Relaxed structures from a DFT study of an N dangling bond (backed by two Si) near the interface of nitrided SiO2 on Si(110)

They can include metastable forms and reference structures, such as a clean host or a free molecule. Learned potentials proposed many of the starting structures, and made any amorphous part.

A reaction's end (H5N8O68Si155, charge +1), relaxed in r2SCAN:
236
Lattice="10.8886 0 0 0 11.5491 0 -0.726 -0.4287 31.4864" pbc="T T T"
Si 1.316 7.769 0.507
Si 2.032 1.924 0.701
Si 2.575 5.667 0.668
Si 2.801 9.537 0.849
Si 7.761 1.766 0.864
Si 7.908 5.537 0.893
Si 6.608 7.497 0.928
Si 1.159 11.288 0.903
Si 6.557 11.332 0.891
Si 0.992 3.994 1.014
Si 7.942 9.419 0.993
Si 6.511 3.683 1.151
H 2.706 1.766 2.189
Si 10.78 7.613 2.579
Si 9.318 1.779 2.692
Si 3.811 5.726 2.743
Si 9.336 5.717 2.765
Si 10.601 3.751 2.91
Si 5.273 7.554 2.857
Si 3.917 9.478 2.889
Si 9.354 9.495 2.862
Si 5.253 11.376 2.853
Si 10.729 11.423 2.863
Si 5.131 3.791 2.976
Si 3.965 1.773 3.184
Si 1.121 7.59 4.64
Si 7.982 1.809 4.672
Si 2.481 5.679 4.692
Si 7.982 5.694 4.724
Si 1.146 3.737 4.779
Si 6.625 3.75 4.792
Si 6.606 7.585 4.782
Si 2.501 9.489 4.759
Si 7.983 9.495 4.782
Si 1.146 11.415 4.814
Si 6.632 11.437 4.767
Si 2.475 1.794 4.951
Si 9.314 1.814 6.64
Si 3.868 5.664 6.626
Si 10.676 7.589 6.617
Si 10.676 3.737 6.692
Si 5.256 3.751 6.707
Si 9.321 5.664 6.668
Si 5.235 7.584 6.686
Si 3.874 9.505 6.679
Si 9.311 9.505 6.718
Si 5.252 11.423 6.696
Si 10.663 11.43 6.714
Si 3.912 1.812 6.793
Si 1.154 -0.114 8.625
Si 7.956 1.81 8.581
Si 1.159 3.736 8.604
Si 6.608 3.744 8.622
Si 2.515 5.663 8.563
Si 7.968 5.668 8.607
Si 1.152 7.587 8.559
Si 6.594 7.581 8.612
Si 2.512 9.512 8.6
Si 7.956 9.503 8.641
Si 6.601 11.428 8.633
Si 2.517 1.81 8.681
Si -0.205 -0.116 10.544
Si 9.326 1.807 10.507
Si -0.202 3.734 10.518
Si 5.235 3.741 10.528
Si 3.869 5.663 10.495
Si 9.33 5.665 10.536
Si -0.197 7.589 10.512
Si 5.229 7.587 10.524
Si 3.87 9.51 10.527
Si 5.236 -0.12 10.566
Si 3.885 1.809 10.592
Si 9.324 9.508 10.562
Si 7.953 1.8 12.425
Si 1.16 3.727 12.435
Si 6.606 3.73 12.43
Si 2.514 5.665 12.42
Si 6.596 7.595 12.438
Si 1.158 -0.115 12.467
Si 6.6 -0.117 12.499
Si 2.525 1.798 12.514
Si 7.953 5.671 12.459
Si 1.155 7.591 12.45
Si 2.523 9.516 12.459
Si 7.965 9.51 12.495
Si -0.273 3.722 14.294
Si 5.224 3.713 14.324
Si 3.917 5.662 14.31
Si -0.215 -0.116 14.376
Si 9.287 1.781 14.358
Si 9.31 5.669 14.391
Si -0.208 7.594 14.387
Si 5.255 7.609 14.363
Si 3.91 9.542 14.368
Si 9.328 9.518 14.427
Si 5.292 -0.118 14.48
Si 3.881 1.781 14.456
Si 1.109 3.737 16.151
Si 6.586 3.698 16.211
Si 2.492 5.626 16.157
Si 1.273 7.614 16.221
Si 6.683 7.635 16.239
Si 1.075 -0.131 16.34
Si 2.413 1.815 16.323
Si 7.949 1.795 16.304
Si 7.913 5.646 16.305
Si 2.545 9.573 16.267
Si 8.075 9.518 16.434
Si 6.617 -0.164 16.484
Si 3.925 5.644 17.971
Si 5.219 7.569 18.019
Si 5.225 3.72 18.096
Si -0.166 3.781 18.084
Si 9.428 5.711 18.085
Si 3.742 1.79 18.248
Si 9.32 1.88 18.207
Si 0.003 7.509 18.153
Si -0.265 -0.063 18.326
Si 3.793 9.39 18.255
Si 5.083 -0.093 18.355
Si 9.48 9.383 18.399
O 0.955 3.972 19.295
O 6.327 4.019 19.322
H 8.447 1.952 19.413
O 3.199 5.833 19.438
O 5.945 7.466 19.489
O 2.75 8.913 19.458
O 0.721 0.233 19.609
O 9.05 5.953 19.7
N 0.651 7.095 19.766
O 8.623 9.038 19.772
O 5.628 0.411 19.883
N 3.158 1.425 19.908
Si 1.848 8.075 20.541
Si 1.657 1.051 20.636
Si 10.276 6.344 20.733
Si 4.614 1.294 20.848
Si 1.045 3.913 20.921
Si 5.997 4.046 20.918
Si 3.44 5.683 21.037
O 4.956 2.847 21.137
Si 5.913 7.14 21.068
O 0.884 2.341 21.277
N 5.184 5.553 21.339
Si 8.542 8.461 21.295
O 1.1 9.242 21.395
O 2.505 4.423 21.451
O 7.423 7.319 21.539
N -0.237 4.878 21.578
O 7.338 3.573 21.715
N 2.818 7.166 21.698
O 9.837 7.571 21.71
O 2.006 0.116 21.895
O 5.14 8.306 21.897
O 8.293 9.76 22.202
O 4.666 0.652 22.323
O 8.234 0.904 22.339
Si 1.708 10.225 22.518
Si 7.804 2.429 22.795
Si 3.799 8.129 22.785
Si 10.009 4.497 23.143
O 3.073 9.544 23.064
Si 8.038 11.027 23.147
O 9.181 3.095 23.364
O 8.996 5.655 23.644
Si 5.51 0.766 23.699
O 6.476 2.114 23.74
O 0.664 10.434 23.7
O 6.531 11.05 23.76
O 0.494 4.457 24.021
O 4.223 7.555 24.248
O 9.051 10.863 24.391
O 6.753 6.836 24.513
O 4.411 0.693 24.902
Si 8.167 6.156 24.945
Si -0.338 10.62 24.919
Si 5.332 6.967 25.273
Si 0.933 5.171 25.39
O 0.808 6.808 25.362
O 4.819 5.509 25.7
O 9.058 7.298 25.667
O 0.051 0.398 25.774
O 2.386 4.6 25.833
H 7.885 5.035 25.85
O -0.19 9.299 25.858
Si -0.347 7.708 26.122
Si 4.122 -0.066 26.3
O 4.877 10.076 26.278
O -0.247 4.75 26.424
Si 3.826 4.657 26.604
O 5.554 7.723 26.707
O 2.586 11.129 26.736
O 4.655 3.271 26.827
Si -0.449 0.811 27.25
O 8.954 0.167 27.398
Si 5.581 9.174 27.403
O 4.772 0.783 27.513
O -0.471 2.392 27.5
O 7.081 9.738 27.618
O -0.217 7.415 27.716
Si -0.251 3.957 27.808
Si 4.877 2.277 28.085
O 3.547 5.279 28.082
Si 1.874 10.767 28.158
O 0.583 0.166 28.337
Si 8.18 10.66 28.338
O 1.473 9.22 28.418
O 1.168 4.221 28.529
O 9.466 4.562 28.752
O 4.781 9.207 28.848
Si 0.715 7.875 28.942
O 6.239 2.288 28.972
O 9.287 9.659 28.965
O 3.657 2.67 29.064
Si 2.295 5.228 29.11
O 1.82 6.752 29.268
O 2.949 11.066 29.356
O 7.482 -0.011 29.509
O 8.634 2.408 29.868
Si 7.284 1.527 29.983
Si 3.989 10 30.026
Si 9.017 3.95 30.172
N -0.135 7.976 30.462
Si 9.589 9.241 30.49
H 2.875 0.925 30.592
Si 3.439 3.107 30.598
N 2.651 4.638 30.693
O 7.88 4.852 30.887
O 3.118 9.058 31.034
O 4.965 10.889 30.962
N 2.619 1.723 31.174
O -0.608 3.885 31.158
H 5.01 7.109 31.206
O 8.2 8.806 31.171
O -0.706 10.562 31.236
O 4.875 3.296 31.277

A reaction's end (H5N8O68Si155, charge +1), relaxed in r2SCAN:
236
Lattice="10.8886 0 0 0 11.5491 0 -0.726 -0.4287 31.4864" pbc="T T T"
Si 1.318 7.753 0.509
Si 2.617 5.677 0.651
Si 7.784 1.755 0.86
Si 7.887 5.502 0.875
Si 6.632 7.495 0.887
Si 2.843 9.473 0.868
Si 6.562 11.327 0.899
Si 7.956 9.429 0.99
Si 1.222 11.206 0.996
Si 2.501 1.607 1.075
Si 0.928 4.134 1.121
Si 6.487 3.638 1.166
H 1.405 2.65 1.562
Si 10.759 7.607 2.584
Si 9.333 1.781 2.686
Si 3.841 5.704 2.742
Si 9.242 5.756 2.8
Si 5.31 7.532 2.844
Si 3.91 1.752 2.937
Si 3.967 9.461 2.894
Si 9.333 9.487 2.879
Si 5.283 11.378 2.869
Si 10.718 11.4 2.885
Si 5.149 3.757 3.009
Si 10.509 3.819 2.978
Si 1.124 7.582 4.637
Si 7.993 1.804 4.675
Si 2.488 5.675 4.683
Si 2.513 9.477 4.744
Si 2.49 1.788 4.802
Si 1.147 3.737 4.768
Si 6.628 3.743 4.814
Si 7.953 5.7 4.778
Si 6.594 7.585 4.802
Si 7.984 9.483 4.805
Si 1.159 11.408 4.81
Si 6.651 11.425 4.77
Si 9.328 1.806 6.638
Si 3.87 5.656 6.624
Si 10.689 7.582 6.623
Si 3.888 1.808 6.704
Si 5.25 3.737 6.711
Si 10.691 3.729 6.694
Si 9.336 5.657 6.681
Si 5.222 7.585 6.696
Si 3.87 9.507 6.676
Si 9.326 9.496 6.724
Si 5.249 11.426 6.68
Si 10.678 11.422 6.714
Si 1.159 -0.117 8.625
Si 2.528 1.802 8.632
Si 7.962 1.803 8.576
Si 1.168 3.727 8.603
Si 6.608 3.734 8.621
Si 2.521 5.655 8.563
Si 7.97 5.658 8.61
Si 1.162 7.58 8.562
Si 6.599 7.576 8.61
Si 2.515 9.51 8.6
Si 7.958 9.501 8.637
Si 6.599 11.427 8.621
Si -0.201 -0.12 10.543
Si 9.329 1.802 10.505
Si -0.197 3.727 10.515
Si 5.24 3.733 10.527
Si 3.877 5.656 10.493
Si 9.333 5.658 10.537
Si -0.196 7.585 10.509
Si 5.235 7.582 10.523
Si 3.877 9.505 10.524
Si 5.242 -0.124 10.559
Si 3.888 1.802 10.56
Si 9.326 9.506 10.558
Si 7.958 1.795 12.424
Si 1.165 3.722 12.431
Si 6.611 3.724 12.43
Si 2.518 5.66 12.416
Si 1.159 7.587 12.447
Si 6.602 7.59 12.438
Si 1.163 -0.119 12.463
Si 6.604 -0.121 12.494
Si 2.532 1.793 12.492
Si 7.958 5.665 12.46
Si 2.528 9.511 12.455
Si 7.969 9.506 12.493
Si -0.266 3.717 14.293
Si 5.228 3.709 14.322
Si 3.921 5.658 14.308
Si -0.209 -0.119 14.374
Si 3.885 1.776 14.441
Si 9.293 1.777 14.356
Si 9.315 5.664 14.391
Si -0.204 7.589 14.385
Si 5.26 7.604 14.363
Si 3.915 9.538 14.366
Si 9.334 9.515 14.424
Si 5.297 -0.122 14.475
Si 1.115 3.734 16.151
Si 6.591 3.694 16.209
Si 2.498 5.623 16.156
Si 1.277 7.61 16.219
Si 6.689 7.631 16.24
Si 1.08 -0.133 16.338
Si 2.42 1.811 16.314
Si 7.954 1.792 16.301
Si 7.919 5.641 16.305
Si 2.549 9.569 16.265
Si 8.081 9.515 16.431
Si 6.621 -0.167 16.48
Si 3.93 5.642 17.971
Si 5.224 7.568 18.02
Si 5.231 3.719 18.094
Si -0.16 3.777 18.085
Si 9.433 5.707 18.087
Si 3.747 1.788 18.243
Si 9.324 1.876 18.205
Si 0.008 7.505 18.152
Si -0.259 -0.065 18.325
Si 3.797 9.388 18.252
Si 5.088 -0.095 18.351
Si 9.487 9.38 18.395
O 0.956 3.971 19.301
O 6.334 4.021 19.319
H 8.452 1.948 19.412
O 3.205 5.828 19.439
O 5.942 7.472 19.495
O 2.757 8.91 19.457
O 0.725 0.233 19.609
O 9.059 5.944 19.704
N 0.659 7.091 19.766
O 8.629 9.033 19.767
O 5.633 0.409 19.879
N 3.162 1.424 19.905
Si 1.855 8.072 20.54
Si 1.663 1.049 20.636
Si 10.285 6.341 20.735
Si 4.619 1.294 20.842
Si 1.051 3.911 20.926
Si 6.005 4.047 20.915
Si 3.447 5.681 21.038
O 4.964 2.847 21.131
Si 5.918 7.141 21.072
O 0.891 2.339 21.282
N 5.191 5.551 21.34
Si 8.55 8.46 21.291
O 1.107 9.239 21.393
O 2.512 4.42 21.453
O 7.429 7.321 21.538
N -0.226 4.879 21.589
O 7.346 3.575 21.712
N 2.825 7.163 21.698
O 9.844 7.57 21.709
O 2.011 0.113 21.894
O 5.147 8.301 21.912
O 8.307 9.763 22.194
O 4.668 0.654 22.319
O 8.246 0.909 22.334
Si 1.712 10.222 22.517
Si 7.813 2.432 22.793
Si 3.801 8.124 22.792
O 3.076 9.54 23.068
Si 8.046 11.03 23.138
Si 10.013 4.504 23.153
O 9.186 3.1 23.369
O 8.993 5.661 23.642
Si 5.518 0.765 23.691
O 6.484 2.114 23.735
O 0.664 10.427 23.698
O 6.538 11.049 23.744
O 0.486 4.471 24.05
O 4.216 7.55 24.258
O 9.053 10.869 24.387
O 6.755 6.859 24.512
O 4.423 0.689 24.897
Si 8.166 6.171 24.94
Si -0.336 10.627 24.915
Si 5.336 6.972 25.279
Si 0.939 5.194 25.41
O 0.806 6.829 25.377
O 4.854 5.499 25.694
O 9.056 7.313 25.66
O 0.054 0.409 25.762
O 2.402 4.641 25.841
H 7.887 5.053 25.849
O -0.195 9.315 25.869
Si -0.355 7.725 26.132
Si 4.137 -0.076 26.291
O 4.936 10.091 26.283
O -0.218 4.769 26.47
Si 3.845 4.673 26.607
O 5.545 7.722 26.719
O 2.601 11.087 26.7
O 4.633 3.269 26.847
Si -0.434 0.811 27.244
O 8.965 0.177 27.403
Si 5.608 9.174 27.416
O 4.749 0.785 27.515
O -0.433 2.392 27.506
O 7.129 9.691 27.624
O -0.248 7.427 27.727
Si -0.176 3.945 27.835
Si 4.825 2.27 28.106
O 3.601 5.315 28.085
Si 1.892 10.741 28.129
O 0.613 0.161 28.314
Si 8.193 10.661 28.338
O 1.481 9.198 28.388
O 1.267 4.182 28.513
O 9.607 4.548 28.857
Si 0.713 7.873 28.937
O 4.809 9.233 28.86
O 6.162 2.294 29.027
O 9.33 9.714 28.996
O 3.588 2.653 29.068
Si 2.346 5.236 29.105
O 1.806 6.736 29.25
O 2.945 11.06 29.329
O 7.43 -0.02 29.476
O 8.592 2.38 29.761
Si 7.248 1.512 29.972
Si 3.986 10.027 30.028
Si 9.092 3.842 30.205
H 1.944 1.292 30.27
N -0.106 7.998 30.471
Si 9.657 9.301 30.514
Si 3.334 3.048 30.605
N 2.702 4.662 30.692
O 8.037 4.794 30.971
O 3.121 9.059 31.024
O 4.949 10.909 30.984
N 2.27 1.807 31.081
O -0.547 3.525 31.192
H 5.004 7.129 31.189
O 8.275 8.88 31.213
O -0.577 10.614 31.236
O 4.704 3.039 31.413

A reaction's end (H5N8O68Si155, charge +1), relaxed in HSE06:
236
Lattice="10.8886 0 0 0 11.5491 0 -0.726 -0.4287 31.4864" pbc="T T T"
Si 1.321 7.758 0.528
Si 2.614 5.683 0.67
Si 7.765 1.752 0.873
Si 7.907 5.511 0.903
Si 6.648 7.497 0.918
Si 2.848 9.47 0.889
Si 6.555 11.318 0.92
Si 7.965 9.432 1.026
Si 1.239 11.21 1.023
Si 2.519 1.617 1.098
Si 0.927 4.139 1.134
Si 6.499 3.655 1.187
H 1.381 2.634 1.537
Si 10.771 7.613 2.603
Si 9.327 1.778 2.693
Si 3.843 5.708 2.755
Si 9.263 5.761 2.82
Si 5.316 7.534 2.863
Si 3.971 9.46 2.914
Si 9.346 9.491 2.906
Si 5.277 11.382 2.888
Si 10.724 11.407 2.903
Si 3.91 1.759 2.97
Si 5.15 3.763 3.024
Si 10.512 3.811 2.992
Si 7.995 1.805 4.682
Si 2.49 5.677 4.693
Si 1.129 7.584 4.652
Si 2.492 1.791 4.827
Si 1.15 3.737 4.781
Si 6.633 3.745 4.823
Si 7.96 5.701 4.788
Si 6.6 7.585 4.816
Si 2.514 9.48 4.758
Si 7.987 9.485 4.821
Si 1.162 11.412 4.826
Si 6.653 11.427 4.781
Si 9.33 1.809 6.643
Si 3.874 5.657 6.629
Si 10.69 7.584 6.631
Si 3.894 1.811 6.718
Si 5.254 3.74 6.717
Si 10.692 3.731 6.701
Si 9.339 5.659 6.69
Si 5.224 7.586 6.704
Si 3.874 9.509 6.684
Si 9.329 9.498 6.735
Si 5.252 11.428 6.688
Si 10.678 11.425 6.724
Si 1.163 -0.114 8.63
Si 2.53 1.805 8.639
Si 7.963 1.806 8.576
Si 1.171 3.729 8.607
Si 6.611 3.736 8.624
Si 2.522 5.657 8.563
Si 7.972 5.661 8.614
Si 1.165 7.582 8.565
Si 6.601 7.577 8.614
Si 2.517 9.512 8.603
Si 7.959 9.502 8.643
Si 6.602 11.429 8.625
Si -0.2 -0.118 10.542
Si 9.332 1.804 10.501
Si -0.196 3.729 10.514
Si 5.241 3.735 10.526
Si 3.879 5.658 10.491
Si 9.336 5.66 10.536
Si -0.194 7.587 10.508
Si 5.236 7.583 10.522
Si 3.879 9.507 10.522
Si 5.243 -0.122 10.559
Si 3.89 1.805 10.562
Si 9.329 9.507 10.558
Si 7.958 1.797 12.414
Si 1.167 3.723 12.428
Si 6.614 3.727 12.424
Si 2.518 5.662 12.41
Si 1.16 7.588 12.443
Si 6.604 7.592 12.432
Si 2.528 9.512 12.448
Si 1.166 -0.117 12.459
Si 6.606 -0.12 12.489
Si 2.533 1.795 12.489
Si 7.959 5.667 12.454
Si 7.97 9.508 12.486
Si 9.293 1.778 14.341
Si -0.266 3.718 14.286
Si 5.23 3.712 14.312
Si 3.924 5.66 14.295
Si -0.21 -0.117 14.364
Si 3.889 1.778 14.432
Si 9.316 5.664 14.382
Si -0.205 7.59 14.376
Si 5.261 7.606 14.352
Si 3.917 9.539 14.353
Si 9.334 9.517 14.413
Si 5.298 -0.121 14.464
Si 1.12 3.733 16.139
Si 2.498 5.624 16.137
Si 6.591 3.696 16.197
Si 1.278 7.612 16.204
Si 6.69 7.633 16.225
Si 2.545 9.572 16.245
Si 1.082 -0.13 16.323
Si 2.423 1.811 16.298
Si 7.949 1.791 16.279
Si 7.919 5.644 16.291
Si 8.078 9.518 16.415
Si 6.618 -0.166 16.468
Si 3.929 5.639 17.951
Si 5.216 7.568 17.997
Si 5.225 3.712 18.078
Si -0.163 3.778 18.065
Si 9.441 5.712 18.066
Si 0.011 7.511 18.138
Si 3.744 1.783 18.231
Si 9.323 1.878 18.174
Si 3.791 9.387 18.228
Si -0.259 -0.058 18.304
Si 5.08 -0.098 18.337
Si 9.489 9.386 18.37
O 0.929 3.972 19.296
O 6.323 4.012 19.301
H 8.455 1.947 19.381
O 3.204 5.826 19.415
O 2.753 8.91 19.431
O 5.92 7.478 19.474
O 0.708 0.254 19.594
O 9.073 5.939 19.68
N 0.659 7.098 19.749
O 8.629 9.043 19.738
O 5.617 0.4 19.866
N 3.155 1.416 19.886
Si 1.86 8.075 20.52
Si 1.655 1.054 20.622
Si 10.285 6.347 20.717
Si 4.608 1.29 20.827
Si 1.043 3.919 20.917
Si 5.992 4.04 20.894
Si 3.445 5.684 21.012
Si 5.912 7.138 21.046
O 4.948 2.845 21.103
O 0.899 2.348 21.274
N 5.187 5.549 21.312
Si 8.541 8.468 21.258
O 2.503 4.434 21.434
O 1.115 9.237 21.378
O 7.425 7.327 21.498
N -0.227 4.893 21.586
O 7.325 3.564 21.696
N 2.833 7.168 21.673
O 9.834 7.58 21.679
O 1.999 0.113 21.876
O 5.152 8.292 21.898
O 8.292 9.772 22.155
O 4.668 0.665 22.309
O 8.244 0.916 22.32
Si 1.717 10.22 22.501
Si 7.805 2.433 22.779
Si 3.806 8.124 22.771
O 3.083 9.541 23.039
Si 10.002 4.515 23.145
Si 8.046 11.032 23.109
O 9.172 3.113 23.346
O 8.982 5.667 23.64
Si 5.52 0.765 23.68
O 6.484 2.111 23.726
O 0.683 10.416 23.693
O 6.543 11.054 23.722
O 0.466 4.474 24.052
O 4.218 7.564 24.241
O 9.063 10.856 24.346
O 6.744 6.847 24.529
O 4.434 0.679 24.892
Si 8.153 6.154 24.945
Si -0.337 10.608 24.893
Si 5.32 6.983 25.278
Si 0.92 5.172 25.422
O 0.789 6.804 25.408
O 4.81 5.525 25.7
O 9.042 7.283 25.682
O 0.045 0.383 25.753
O 2.383 4.619 25.847
H 7.875 5.021 25.836
O -0.212 9.291 25.837
Si -0.373 7.711 26.142
Si 4.149 -0.067 26.295
O 4.988 10.127 26.315
O -0.229 4.73 26.479
Si 3.82 4.686 26.617
O 5.526 7.738 26.713
O 2.624 11.053 26.704
O 4.64 3.306 26.868
Si -0.432 0.78 27.238
O 8.972 0.142 27.405
Si 5.616 9.172 27.437
O 4.715 0.825 27.512
O -0.443 2.358 27.516
O -0.271 7.448 27.742
O 7.14 9.658 27.676
Si -0.19 3.91 27.843
Si 4.826 2.297 28.116
O 3.558 5.326 28.091
Si 1.905 10.717 28.128
O 0.626 0.134 28.294
O 1.491 9.179 28.399
Si 8.198 10.65 28.363
O 1.246 4.155 28.529
O 9.59 4.524 28.856
O 4.803 9.22 28.872
O 6.167 2.292 29.027
Si 0.695 7.872 28.953
O 9.336 9.723 29.038
O 3.603 2.683 29.092
Si 2.313 5.22 29.117
O 1.756 6.71 29.268
O 2.947 11.042 29.337
O 7.436 -0.009 29.48
O 8.583 2.386 29.811
Si 7.241 1.514 29.985
Si 3.986 10.01 30.043
Si 9.084 3.853 30.223
H 2.1 1.231 30.312
N -0.104 8.005 30.497
Si 3.358 3.073 30.629
Si 9.665 9.31 30.552
N 2.678 4.664 30.708
O 8.037 4.811 30.988
O 3.118 9.054 31.043
O 4.955 10.879 31
N 2.345 1.795 31.119
O -0.55 3.561 31.207
H 5.029 7.131 31.214
O 8.287 8.894 31.255
O -0.56 10.617 31.269
O 4.741 3.128 31.411
